Relaxed surfaces of BaTiO3 (R3m)

Miller indices refer to the conventional cell with roughly a = 5.7 Å, c = 7.0 Å. A slab's termination, or an adsorbate's site, needn't be the most stable one. Unless it was free, the lattice is the bulk crystal's, which may come from another functional.

A (10-10) slab (7 Ba, 21 O and 7 Ti atoms), relaxed in r2SCAN with the first 13 atoms held:
35
Lattice="5.6801 0 0 0 6.9943 0 0 0 27.2778" pbc="T T F"
Ti 2.84 3.582 11.983
O 0 6.871 11.952
Ba 2.84 6.985 11.983
O 1.393 2.208 12.819
O 4.287 2.208 12.819
Ti 0 1.25 13.623
O 2.84 4.54 13.592
Ba 0 4.653 13.623
O 1.447 6.871 14.459
O 4.233 6.871 14.459
O 0 2.208 15.231
Ba 2.84 2.322 15.263
Ti 2.84 5.913 15.263
O 2.839 1.989 7.58
Ba 2.839 4.409 8.563
O 5.679 4.487 8.916
Ti 2.84 0.974 8.963
O 1.401 6.872 9.407
O 4.278 6.873 9.406
Ti 0 5.729 10.191
O 2.84 2.247 10.302
Ba 0 2.251 10.405
O 1.471 4.544 11.161
O 4.209 4.544 11.161
O 1.436 4.645 16.134
O 4.244 4.645 16.134
Ba 0 0.046 16.892
O 2.84 0.003 16.908
Ti 0 3.689 17.082
O 1.397 2.362 17.838
O 4.282 2.363 17.838
Ti 2.84 1.31 18.278
O 0 4.795 18.439
Ba 2.839 4.83 18.688
O 2.839 0.257 19.639

A (11-20) slab (6 Ba, 18 O and 6 Ti atoms), relaxed in r2SCAN:
30
Lattice="4.0237 0 0 0.029 5.7005 0 0 0 32.7856" pbc="T T F"
O 1.988 4.259 8.154
Ba 4.027 5.655 9.173
O 3.976 2.678 9.325
Ti 2.023 3.04 9.393
O 1.962 1.218 10.627
O 1.981 4.145 10.818
Ti 2.066 0.076 12.098
O 3.96 5.617 12.101
Ba 4.028 2.822 12.165
O 1.965 1.337 13.481
O 1.979 4.18 13.61
O 3.946 2.766 14.984
Ti 2.072 2.932 14.986
Ba 4.048 5.698 14.958
O 1.962 1.311 16.4
O 1.977 4.162 16.385
Ti 2.057 0.081 17.8
Ba 4.033 2.848 17.828
O 3.961 5.616 17.801
O 1.964 1.33 19.175
O 1.979 4.187 19.305
Ba 4.042 5.673 20.621
O 3.945 2.767 20.685
Ti 2.08 2.927 20.688
O 1.967 1.295 21.968
O 1.977 4.069 22.158
Ti 2.008 0.189 23.393
O 3.991 5.529 23.461
Ba 4.013 2.804 23.613
O 1.974 1.409 24.631

A (10-10) slab (7 Ba, 21 O and 7 Ti atoms), relaxed in r2SCAN with the first 15 atoms held:
35
Lattice="5.6801 0 0 0 6.9943 0 0 0 28.0504" pbc="T T F"
Ti 2.84 3.582 11.983
O 0 6.871 11.952
Ba 2.84 6.985 11.983
O 1.393 2.208 12.819
O 4.287 2.208 12.819
Ti 0 1.25 13.623
O 2.84 4.54 13.592
Ba 0 4.653 13.623
O 1.447 6.871 14.459
O 4.233 6.871 14.459
O 0 2.208 15.231
Ba 2.84 2.322 15.263
Ti 2.84 5.913 15.263
O 1.393 4.54 16.098
O 4.287 4.54 16.098
O 1.532 2.366 8.185
O 4.148 2.366 8.185
Ba 2.84 4.584 8.562
Ti 2.84 1.397 8.826
O 1.397 6.704 9.483
O 4.283 6.704 9.483
Ba 0 2.254 10.272
Ti 0 5.954 10.407
O 2.84 2.165 10.527
O 1.425 4.5 11.093
O 4.255 4.5 11.093
O 2.84 6.912 16.913
Ba 0 6.99 16.906
Ti 0 3.628 17.062
O 1.4 2.282 17.848
O 4.28 2.282 17.848
Ti 2.84 1.24 18.286
O 0 4.744 18.427
Ba 2.84 4.751 18.701
O 2.84 0.175 19.64

A (21-31) slab (12 Ba, 36 O and 12 Ti atoms), relaxed in r2SCAN with the first 24 atoms held:
60
Lattice="8.0473 0 0 -3.9801 9.0101 0 0 0 26.5872" pbc="T T F"
Ba 0.009 1.802 11.5
Ba 4.033 1.802 11.5
O -2.034 6.202 11.494
O 1.99 6.202 11.494
O -2.019 8.925 12.34
O 2.004 8.925 12.34
O -0.068 4.437 12.375
O 3.956 4.437 12.375
Ti -1.934 4.58 12.422
Ti 2.09 4.58 12.422
O 1.975 2.602 13.291
O 5.999 2.602 13.291
Ba 0.038 7.212 13.297
Ba 4.062 7.212 13.297
O -2.034 5.324 14.137
O 1.99 5.324 14.137
O -0.082 0.837 14.172
O 3.941 0.837 14.172
Ti 2.075 0.98 14.219
Ti 6.099 0.98 14.219
Ba 0.024 3.612 15.094
Ba 4.047 3.612 15.094
O -2.019 8.012 15.087
O 2.004 8.012 15.087
O 1.173 2.303 7.58
Ba -3.813 8.908 7.912
O -1.312 3.673 7.955
O 4.015 2.847 8.598
Ti 2.228 2.434 8.914
O 2.149 7.136 8.902
O -2.138 7.177 8.941
Ti 5.821 2.677 8.977
Ba 0.009 5.512 9.366
O 6.273 0.908 9.481
O 1.958 0.82 9.728
Ba 4.048 5.478 9.692
O 1.852 3.595 10.344
Ti 2.126 8.093 10.435
Ti -1.84 8.037 10.538
O 5.979 3.532 10.613
O 0 8.041 10.588
O 3.975 8.08 10.625
O 1.994 1.735 15.999
O -0.04 6.207 15.957
O 3.965 6.234 15.986
Ti -1.99 6.388 16.034
O 6.123 1.691 16.133
Ti 2.08 6.413 16.079
O 6.047 4.471 16.832
Ba 0.03 8.851 16.868
O 1.716 4.326 17.147
Ba 4.11 8.824 17.236
Ti 2.228 2.622 17.649
Ti 5.823 2.871 17.624
O -1.889 7.15 17.673
O 1.88 7.192 17.685
O 4.046 2.444 17.965
Ba -0.12 5.403 18.628
O 1.353 1.593 18.68
O -1.134 2.937 18.923
